Relaxed crystal structures

SiAsH (R3), relaxed in r2SCAN:
{"group": "R3", "cell": {"a": 8.895, "c": 9.779}, "sites": [["Si", "3a", 0, 0, 0.0776], ["Si", "9b", 0.2467, 0.0313, 0.7881], ["As", "3a", 0, 0, 0.6665], ["As", "9b", 0.1865, 0.8972, 0.0059], ["H", "3a", 0, 0, 0.2296], ["H", "9b", 0.3567, 0.2225, 0.803]]}
